Relaxed crystal structures

Ba2SrBN3 (P4/mmm), relaxed in r2SCAN+rVV10:
{"group": "P4/mmm", "cell": {"a": 4.005, "c": 8.532}, "sites": [["Ba", "2g", 0, 0, 0.291], ["Sr", "1c", 0.5, 0.5, 0], ["B", "1d", 0.5, 0.5, 0.5], ["N", "1a", 0, 0, 0], ["N", "2h", 0.5, 0.5, 0.3414]]}

Sr3BN3 (P4/mmm), relaxed in r2SCAN+rVV10:
{"group": "P4/mmm", "cell": {"a": 3.809, "c": 8.358}, "sites": [["Sr", "2g", 0, 0, 0.2863], ["Sr", "1c", 0.5, 0.5, 0], ["B", "1d", 0.5, 0.5, 0.5], ["N", "1a", 0, 0, 0], ["N", "2h", 0.5, 0.5, 0.3385]]}

Ba3BN3 (P4/mmm), relaxed in r2SCAN+rVV10:
{"group": "P4/mmm", "cell": {"a": 4.102, "c": 8.644}, "sites": [["Ba", "2g", 0, 0, 0.2904], ["Ba", "1c", 0.5, 0.5, 0], ["B", "1d", 0.5, 0.5, 0.5], ["N", "1a", 0, 0, 0], ["N", "2h", 0.5, 0.5, 0.3435]]}

BaSr2BN3 (P4/mmm), relaxed in r2SCAN+rVV10:
{"group": "P4/mmm", "cell": {"a": 3.933, "c": 8.517}, "sites": [["Sr", "2g", 0, 0, 0.2852], ["Ba", "1c", 0.5, 0.5, 0], ["B", "1d", 0.5, 0.5, 0.5], ["N", "1a", 0, 0, 0], ["N", "2h", 0.5, 0.5, 0.3414]]}

Ba2SrBN3 (P4mm), relaxed in r2SCAN+rVV10:
{"group": "P4mm", "cell": {"a": 4.016, "c": 8.581}, "sites": [["Sr", "1a", 0, 0, 0.303], ["Ba", "1a", 0, 0, 0.7275], ["Ba", "1b", 0.5, 0.5, 0.02], ["B", "1b", 0.5, 0.5, 0.5085], ["N", "1a", 0, 0, 0.0206], ["N", "1b", 0.5, 0.5, 0.3505], ["N", "1b", 0.5, 0.5, 0.6654]]}

BaSr2BN3 (P4mm), relaxed in r2SCAN+rVV10:
{"group": "P4mm", "cell": {"a": 3.895, "c": 8.504}, "sites": [["Sr", "1a", 0, 0, 0.283], ["Ba", "1a", 0, 0, 0.707], ["Sr", "1b", 0.5, 0.5, 0.0056], ["B", "1b", 0.5, 0.5, 0.4808], ["N", "1a", 0, 0, -0.0003], ["N", "1b", 0.5, 0.5, 0.3213], ["N", "1b", 0.5, 0.5, 0.6387]]}

Sr(N3)2 (I422), relaxed in r2SCAN+rVV10:
{"group": "I422", "cell": {"a": 5.93, "c": 5.79}, "sites": [["Sr", "2a", 0, 0, 0], ["N", "4d", 0, 0.5, 0.25], ["N", "8j", 0.1399, 0.6399, 0.25]]}

BaSr2B2N4 (I4/mmm), relaxed in r2SCAN+rVV10:
{"group": "I4/mmm", "cell": {"a": 3.738, "c": 21.508}, "sites": [["Ba", "2b", 0, 0, 0.5], ["Sr", "4e", 0, 0, 0.3117], ["N", "4e", 0, 0, 0.0694], ["B", "4e", 0, 0, 0.1307], ["N", "4e", 0, 0, 0.1941]]}
